Relaxed structures: Tl4Se5Te

Hydrostatic pressure was applied to Tl4Se5Te. The atoms and the lattice relaxed at each pressure.

Tl4Se5Te (I4/m), at 0.5 GPa, relaxed in r2SCAN (VASP):
{"group": "I4/m", "cell": {"a": 9.688, "c": 5.921}, "sites": [["Se", "2b", 0, 0, 0.5], ["Se", "8h", 0.0963, 0.2778, 0], ["Te", "2a", 0, 0, 0], ["Tl", "8h", 0.0921, 0.303, 0.5]]}

Tl4Se5Te (I4/m), at 0.5 GPa, relaxed in PBEsol (VASP):
{"group": "I4/m", "cell": {"a": 9.505, "c": 5.871}, "sites": [["Se", "2b", 0, 0, 0.5], ["Se", "8h", 0.0988, 0.2823, 0], ["Te", "2a", 0, 0, 0], ["Tl", "8h", 0.0915, 0.3041, 0.5]]}

Tl4Se5Te (I4/m), at 1 GPa, relaxed in r2SCAN (VASP):
{"group": "I4/m", "cell": {"a": 9.639, "c": 5.908}, "sites": [["Se", "2b", 0, 0, 0.5], ["Se", "8h", 0.0971, 0.2787, 0], ["Te", "2a", 0, 0, 0], ["Tl", "8h", 0.0915, 0.3035, 0.5]]}

Tl4Se5Te (I4/m), at 1 GPa, relaxed in PBEsol (VASP):
{"group": "I4/m", "cell": {"a": 9.465, "c": 5.858}, "sites": [["Se", "2b", 0, 0, 0.5], ["Se", "8h", 0.0995, 0.283, 0], ["Te", "2a", 0, 0, 0], ["Tl", "8h", 0.0912, 0.3045, 0.5]]}

Tl4Se5Te (I4/m), at 1.5 GPa, relaxed in r2SCAN (VASP):
{"group": "I4/m", "cell": {"a": 9.593, "c": 5.896}, "sites": [["Se", "2b", 0, 0, 0.5], ["Se", "8h", 0.0979, 0.2795, 0], ["Te", "2a", 0, 0, 0], ["Tl", "8h", 0.091, 0.304, 0.5]]}

Tl4Se5Te (I4/m), at 1.5 GPa, relaxed in PBEsol (VASP):
{"group": "I4/m", "cell": {"a": 9.428, "c": 5.845}, "sites": [["Se", "2b", 0, 0, 0.5], ["Se", "8h", 0.1, 0.2836, 0], ["Te", "2a", 0, 0, 0], ["Tl", "8h", 0.0909, 0.3047, 0.5]]}

Tl4Se5Te (I4/m), at 2 GPa, relaxed in r2SCAN (VASP):
{"group": "I4/m", "cell": {"a": 9.551, "c": 5.885}, "sites": [["Se", "2b", 0, 0, 0.5], ["Se", "8h", 0.0985, 0.2803, 0], ["Te", "2a", 0, 0, 0], ["Tl", "8h", 0.0905, 0.3044, 0.5]]}

Tl4Se5Te (I4/m), at 2 GPa, relaxed in PBEsol (VASP):
{"group": "I4/m", "cell": {"a": 9.394, "c": 5.835}, "sites": [["Se", "2b", 0, 0, 0.5], ["Se", "8h", 0.1006, 0.2841, 0], ["Te", "2a", 0, 0, 0], ["Tl", "8h", 0.0907, 0.305, 0.5]]}
